Relaxed surfaces of Ga2SeTe (R3m)

Miller indices refer to the conventional cell with roughly a = 3.9 Å, c = 25.4 Å. A slab's termination, or an adsorbate's site, needn't be the most stable one. Unless it was free, the lattice is the bulk crystal's, which may come from another functional.

A (0001) slab (4 Ga, 2 Se and 2 Te atoms), relaxed in r2SCAN with the first 4 atoms held:
8
Lattice="3.941 0 0 -1.9705 3.413 0 0 0 27.6154" pbc="T T F"
Ga 1.971 1.138 10.881
Se 0 0 11.965
Te 0 2.275 15.651
Ga 0 0 16.965
Te 0 0 7.13
Ga 1.971 1.138 8.445
Ga 0 0 19.401
Se 0 2.275 20.477

A (11-20) slab (14 Ga, 7 Se and 7 Te atoms), relaxed in r2SCAN:
28
Lattice="6.8261 0 0 2.2754 8.5206 0 0 0 26.0831" pbc="T T F"
Te 4.674 7.402 6.681
Se 2.253 3.755 7.365
Ga 0.377 0.057 7.549
Ga 7.204 2.486 7.854
Ga 3.333 0.017 8.895
Te 7.861 7.127 8.969
Ga 3.34 2.457 9.101
Se 5.585 3.606 9.271
Te 4.497 7.179 10.952
Ga 9.004 8.423 11.037
Ga 6.741 2.353 11.142
Se 2.196 3.405 11.147
Ga 3.319 2.293 13.042
Se 5.584 3.434 13.042
Te 7.903 7.087 13.042
Ga 5.604 8.386 13.042
Ga 6.741 2.353 14.941
Se 2.196 3.405 14.936
Ga 9.004 8.423 15.046
Te 4.497 7.179 15.131
Se 5.585 3.606 16.812
Ga 3.34 2.457 16.982
Te 7.861 7.127 17.114
Ga 3.333 0.017 17.188
Ga 7.204 2.486 18.23
Ga 0.377 0.057 18.534
Se 2.253 3.755 18.718
Te 4.674 7.402 19.402

A (1 0 -1 10) slab (14 Ga, 7 Se and 7 Te atoms), relaxed in r2SCAN with the first 12 atoms held:
28
Lattice="3.941 0 0 0 14.2138 0 0 0 28.3597" pbc="T T F"
Se 0 11.217 11.222
Ga 0 5.464 11.312
Ga 1.971 9.656 11.407
Te 1.971 5.586 13.046
Se 1.971 13.948 13.268
Ga 1.971 8.196 13.358
Ga 0 12.388 13.453
Te 0 8.318 15.092
Se 0 2.466 15.314
Ga 0 10.928 15.404
Ga 1.971 0.906 15.499
Te 1.971 11.05 17.138
Ga 0 2.06 6.6
Se 0 6.035 7.139
Ga 1.971 4.558 7.593
Te 1.971 0.443 7.751
Ga 1.971 2.637 9.144
Se 1.971 8.572 9.173
Ga 0 7.059 9.442
Te 0 2.796 10.86
Se 1.971 5.148 17.325
Ga 0 3.655 17.478
Ga 1.971 13.717 17.525
Te 0 13.937 19.277
Ga 0 2.381 19.526
Ga 1.971 5.583 19.816
Se 0 6.811 20.354
Te 1.971 3.158 21.07

A (10-17) slab (12 Ga, 6 Se and 6 Te atoms), relaxed in r2SCAN with the first 8 atoms held:
24
Lattice="3.941 0 0 -1.9705 11.6628 0 0 0 28.4562" pbc="T T F"
Ga 0 4.661 12.117
Ga 1.971 8.772 12.947
Se 0 10.341 13.038
Te 1.971 4.478 13.846
Ga 1.971 6.992 14.61
Ga 0 11.102 15.44
Se 0 1.008 15.531
Te 0 6.808 16.339
Ga 0 2.14 6.881
Te 1.971 0.343 7.728
Se 0 5.954 8.109
Ga 1.971 4.424 8.301
Ga 1.971 2.259 9.485
Se 1.971 8.098 10.549
Ga 0 6.565 10.56
Te 0 2.112 11.201
Ga 0 9.373 17.195
Ga 0 1.785 17.881
Se 1.971 3.278 17.998
Te 1.971 9.251 18.953
Ga 0 0.164 19.668
Ga 1.971 3.261 20.527
Te 1.971 0.651 21.326
Se 0 4.371 21.276
